Relaxed structures: Fm-3m TiN(100) on Fm-3m RbI(100)

13 cells of TiN(100) on 4 of RbI(100), with [05-1] along [011]; the film is strained by −4.1% and −4.1% in the plane and +1.6% along its normal. The learned potential PET-MAD placed the film on the substrate, for up to three pairs of terminations. DFT then relaxed up to 6 Å on each side of the interface, with the rest of the substrate held and the rest of the film rigid, and the same atoms of each slab alone.

The interface (20 I, 78 N, 20 Rb and 78 Ti atoms), relaxed in r2SCAN+rVV10:
196
Lattice="10.3452 0 0 0 10.3452 0 0 0 43.2" pbc="T T F"
Rb 0.001 0.005 7.222
Rb 5.174 0.005 7.222
I 2.586 2.59 7.197
I 7.758 2.59 7.197
Rb 0.001 5.177 7.222
Rb 5.174 5.177 7.222
I 2.586 7.763 7.197
I 7.758 7.763 7.197
I 5.168 0.002 10.868
I 10.34 0.002 10.868
Rb 2.597 2.596 10.86
Rb 7.77 2.596 10.86
I 5.168 5.175 10.868
I 10.34 5.175 10.868
Rb 2.597 7.769 10.86
Rb 7.77 7.769 10.86
Rb 0 0 14.525
Rb 5.173 0 14.525
I 2.586 2.586 14.525
I 7.759 2.586 14.525
Rb 0 5.173 14.525
Rb 5.173 5.173 14.525
I 2.586 7.759 14.525
I 7.759 7.759 14.525
Rb 2.592 2.584 18.187
Rb 7.753 2.571 18.16
I 5.176 5.161 18.179
I 10.339 5.157 18.186
Rb 2.585 7.734 18.175
Rb 7.756 7.751 18.151
I 0.009 10.336 18.181
I 5.161 10.33 18.186
I 7.748 2.596 21.792
Rb 5.199 5.147 21.813
Rb 10.316 5.154 21.82
I 2.576 7.658 21.829
I 7.708 7.741 21.768
Rb 5.157 10.303 21.82
Rb 10.342 10.325 21.799
I 2.642 2.588 21.857
N 10.024 0.034 25.011
N 6.047 9.593 25.043
N 3.658 0.822 25.081
N 1.263 2.425 25.14
N 5.253 3.22 25.072
N 9.237 4.016 25.074
N 2.864 4.813 25.089
N 6.838 5.608 25.069
N 0.467 6.403 25.051
N 4.457 7.195 25.097
N 2.065 8.798 25.146
N 7.635 1.622 25.16
N 8.438 7.995 25.169
Ti 1.672 0.437 25.315
Ti 5.65 1.236 25.321
Ti 9.622 2.028 25.303
Ti 3.256 2.818 25.25
Ti 7.245 3.612 25.274
Ti 0.878 4.411 25.325
Ti 4.85 5.209 25.332
Ti 8.824 6.008 25.311
Ti 2.463 6.807 25.26
Ti 6.45 7.6 25.279
Ti 0.077 8.389 25.313
Ti 4.052 9.181 25.315
Ti 8.034 9.982 25.306
N 1.669 0.433 27.303
Ti 3.658 0.837 27.348
N 5.648 1.229 27.304
N 9.628 2.026 27.298
N 3.261 2.823 27.281
Ti 5.247 3.219 27.344
N 7.237 3.618 27.288
Ti 9.225 4.015 27.349
N 0.872 4.413 27.305
Ti 2.862 4.811 27.344
N 4.852 5.209 27.307
Ti 6.842 5.606 27.346
N 8.832 6.005 27.3
Ti 0.479 6.403 27.348
N 2.466 6.799 27.284
Ti 4.453 7.199 27.347
N 6.442 7.595 27.289
N 0.077 8.392 27.302
N 4.056 9.189 27.302
Ti 6.046 9.583 27.349
N 8.035 9.984 27.299
Ti 10.024 0.037 27.353
Ti 7.637 1.63 27.358
Ti 1.275 2.424 27.353
Ti 8.431 7.994 27.36
Ti 2.067 8.786 27.355
Ti 1.669 0.433 29.402
Ti 5.649 1.231 29.399
Ti 9.627 2.026 29.402
Ti 3.26 2.821 29.396
Ti 7.24 3.617 29.398
Ti 0.873 4.412 29.399
Ti 4.852 5.209 29.396
Ti 8.83 6.005 29.399
Ti 2.464 6.801 29.397
Ti 6.444 7.596 29.399
Ti 0.076 8.391 29.403
Ti 4.055 9.187 29.399
Ti 8.035 9.983 29.403
N 10.025 0.036 29.488
N 3.658 0.832 29.491
N 7.637 1.628 29.498
N 1.272 2.424 29.496
N 5.25 3.22 29.489
N 9.229 4.014 29.491
N 2.863 4.81 29.49
N 6.84 5.607 29.489
N 0.474 6.402 29.489
N 4.453 7.197 29.491
N 8.433 7.993 29.499
N 2.067 8.79 29.497
N 6.046 9.586 29.489
Ti 10.025 0.037 31.616
N 1.67 0.433 31.586
Ti 3.659 0.833 31.616
N 5.649 1.229 31.586
Ti 7.638 1.628 31.616
N 9.628 2.025 31.586
Ti 1.271 2.424 31.616
N 3.261 2.821 31.586
Ti 5.25 3.22 31.616
N 7.24 3.616 31.586
Ti 9.229 4.016 31.616
N 0.874 4.412 31.586
Ti 2.863 4.811 31.616
N 4.853 5.208 31.586
Ti 6.842 5.607 31.616
N 8.832 6.004 31.586
Ti 0.476 6.403 31.616
N 2.466 6.8 31.586
Ti 4.455 7.199 31.616
N 6.445 7.595 31.586
Ti 8.434 7.995 31.616
N 0.078 8.391 31.586
Ti 2.067 8.79 31.616
N 4.057 9.187 31.586
Ti 6.046 9.586 31.616
N 8.036 9.983 31.586
N 10.024 0.034 33.744
Ti 1.667 0.432 33.723
N 3.658 0.83 33.744
Ti 5.646 1.228 33.723
N 7.636 1.626 33.744
Ti 9.625 2.024 33.723
N 1.27 2.421 33.744
Ti 3.258 2.82 33.723
N 5.249 3.217 33.744
Ti 7.237 3.615 33.723
N 9.228 4.013 33.744
Ti 0.871 4.411 33.723
N 2.862 4.809 33.744
Ti 4.85 5.207 33.723
N 6.841 5.605 33.744
Ti 8.829 6.003 33.723
N 0.474 6.4 33.744
Ti 2.462 6.799 33.723
N 4.453 7.196 33.744
Ti 6.441 7.595 33.723
N 8.432 7.992 33.744
Ti 0.075 8.39 33.723
N 2.066 8.788 33.744
Ti 4.054 9.186 33.723
N 6.045 9.584 33.744
Ti 8.033 9.982 33.723
Ti 10.024 0.035 35.765
Ti 3.658 0.831 35.765
Ti 7.636 1.627 35.765
Ti 1.27 2.422 35.765
Ti 5.249 3.218 35.765
Ti 9.228 4.014 35.765
Ti 2.862 4.81 35.765
Ti 6.841 5.606 35.765
Ti 0.474 6.401 35.765
Ti 4.453 7.197 35.765
Ti 8.432 7.993 35.765
Ti 2.066 8.789 35.765
Ti 6.045 9.585 35.765
N 1.668 0.434 35.996
N 5.647 1.23 35.996
N 9.626 2.026 35.996
N 3.26 2.822 35.996
N 7.239 3.617 35.996
N 0.872 4.413 35.996
N 4.851 5.209 35.996
N 8.83 6.005 35.996
N 2.464 6.8 35.996
N 6.443 7.596 35.996
N 0.077 8.392 35.996
N 4.056 9.188 35.996
N 8.034 9.984 35.996

The strained slab of Fm-3m TiN(100) alone (78 N and 78 Ti atoms), relaxed in r2SCAN+rVV10:
156
Lattice="10.3452 0 0 0 10.3452 0 0 0 24" pbc="T T F"
N 10.027 0.036 6.559
N 3.661 0.832 6.559
N 7.64 1.628 6.559
N 1.273 2.424 6.559
N 5.252 3.219 6.559
N 9.231 4.015 6.559
N 2.865 4.811 6.559
N 6.844 5.607 6.559
N 0.478 6.402 6.559
N 4.456 7.198 6.559
N 8.435 7.994 6.559
N 2.069 8.79 6.559
N 6.048 9.586 6.559
Ti 1.671 0.434 6.777
Ti 5.65 1.23 6.777
Ti 9.629 2.026 6.777
Ti 3.263 2.821 6.777
Ti 7.242 3.617 6.777
Ti 0.875 4.413 6.777
Ti 4.854 5.209 6.777
Ti 8.833 6.005 6.777
Ti 2.467 6.8 6.777
Ti 6.446 7.596 6.777
Ti 0.08 8.392 6.777
Ti 4.059 9.188 6.777
Ti 8.037 9.983 6.777
Ti 10.027 0.036 8.827
N 1.671 0.434 8.769
Ti 3.661 0.832 8.827
N 5.65 1.23 8.769
Ti 7.64 1.628 8.827
N 9.629 2.026 8.769
Ti 1.273 2.424 8.827
N 3.263 2.821 8.769
Ti 5.252 3.219 8.827
N 7.242 3.617 8.769
Ti 9.231 4.015 8.827
N 0.875 4.413 8.769
Ti 2.865 4.811 8.827
N 4.854 5.209 8.769
Ti 6.844 5.607 8.827
N 8.833 6.005 8.769
Ti 0.477 6.402 8.827
N 2.467 6.8 8.769
Ti 4.456 7.198 8.827
N 6.446 7.596 8.769
Ti 8.435 7.994 8.827
N 0.08 8.392 8.769
Ti 2.069 8.79 8.827
N 4.059 9.188 8.769
Ti 6.048 9.586 8.827
N 8.037 9.983 8.769
Ti 1.671 0.434 10.871
Ti 5.65 1.23 10.871
Ti 9.629 2.025 10.871
Ti 3.263 2.821 10.871
Ti 7.241 3.617 10.871
Ti 0.875 4.413 10.871
Ti 4.854 5.208 10.871
Ti 8.833 6.004 10.871
Ti 2.467 6.8 10.871
Ti 6.446 7.596 10.871
Ti 0.079 8.392 10.871
Ti 4.058 9.187 10.871
Ti 8.037 9.983 10.871
N 10.027 0.036 10.966
N 3.66 0.832 10.966
N 7.639 1.628 10.966
N 1.273 2.423 10.966
N 5.252 3.219 10.966
N 9.231 4.015 10.966
N 2.865 4.811 10.966
N 6.844 5.606 10.966
N 0.477 6.402 10.966
N 4.456 7.198 10.966
N 8.435 7.994 10.966
N 2.069 8.79 10.966
N 6.048 9.585 10.966
Ti 10.027 0.037 13.09
N 1.672 0.433 13.06
Ti 3.661 0.832 13.09
N 5.651 1.229 13.06
Ti 7.639 1.628 13.09
N 9.63 2.025 13.06
Ti 1.273 2.424 13.09
N 3.263 2.821 13.06
Ti 5.252 3.22 13.09
N 7.242 3.616 13.06
Ti 9.231 4.016 13.09
N 0.876 4.412 13.06
Ti 2.865 4.811 13.09
N 4.855 5.208 13.06
Ti 6.844 5.607 13.09
N 8.834 6.004 13.06
Ti 0.477 6.403 13.09
N 2.467 6.799 13.06
Ti 4.456 7.199 13.09
N 6.446 7.595 13.06
Ti 8.435 7.995 13.09
N 0.08 8.391 13.06
Ti 2.069 8.79 13.09
N 4.059 9.187 13.06
Ti 6.048 9.586 13.09
N 8.038 9.983 13.06
N 10.026 0.034 15.218
Ti 1.668 0.432 15.197
N 3.659 0.83 15.218
Ti 5.647 1.228 15.197
N 7.638 1.626 15.218
Ti 9.626 2.024 15.197
N 1.272 2.421 15.218
Ti 3.26 2.82 15.197
N 5.251 3.217 15.218
Ti 7.239 3.615 15.197
N 9.23 4.013 15.218
Ti 0.873 4.411 15.197
N 2.864 4.809 15.218
Ti 4.852 5.207 15.197
N 6.842 5.604 15.218
Ti 8.831 6.003 15.197
N 0.476 6.4 15.218
Ti 2.464 6.799 15.197
N 4.455 7.196 15.218
Ti 6.443 7.594 15.197
N 8.434 7.992 15.218
Ti 0.077 8.39 15.197
N 2.068 8.788 15.218
Ti 4.056 9.186 15.197
N 6.047 9.583 15.218
Ti 8.035 9.982 15.197
Ti 10.026 0.035 17.239
Ti 3.659 0.831 17.239
Ti 7.638 1.627 17.239
Ti 1.272 2.422 17.239
Ti 5.251 3.218 17.239
Ti 9.23 4.014 17.239
Ti 2.864 4.81 17.239
Ti 6.843 5.605 17.239
Ti 0.476 6.401 17.239
Ti 4.455 7.197 17.239
Ti 8.434 7.993 17.239
Ti 2.068 8.789 17.239
Ti 6.047 9.584 17.239
N 1.67 0.434 17.47
N 5.649 1.23 17.47
N 9.628 2.026 17.47
N 3.262 2.821 17.47
N 7.24 3.617 17.47
N 0.874 4.413 17.47
N 4.853 5.209 17.47
N 8.832 6.005 17.47
N 2.466 6.8 17.47
N 6.445 7.596 17.47
N 0.078 8.392 17.47
N 4.057 9.188 17.47
N 8.036 9.983 17.47
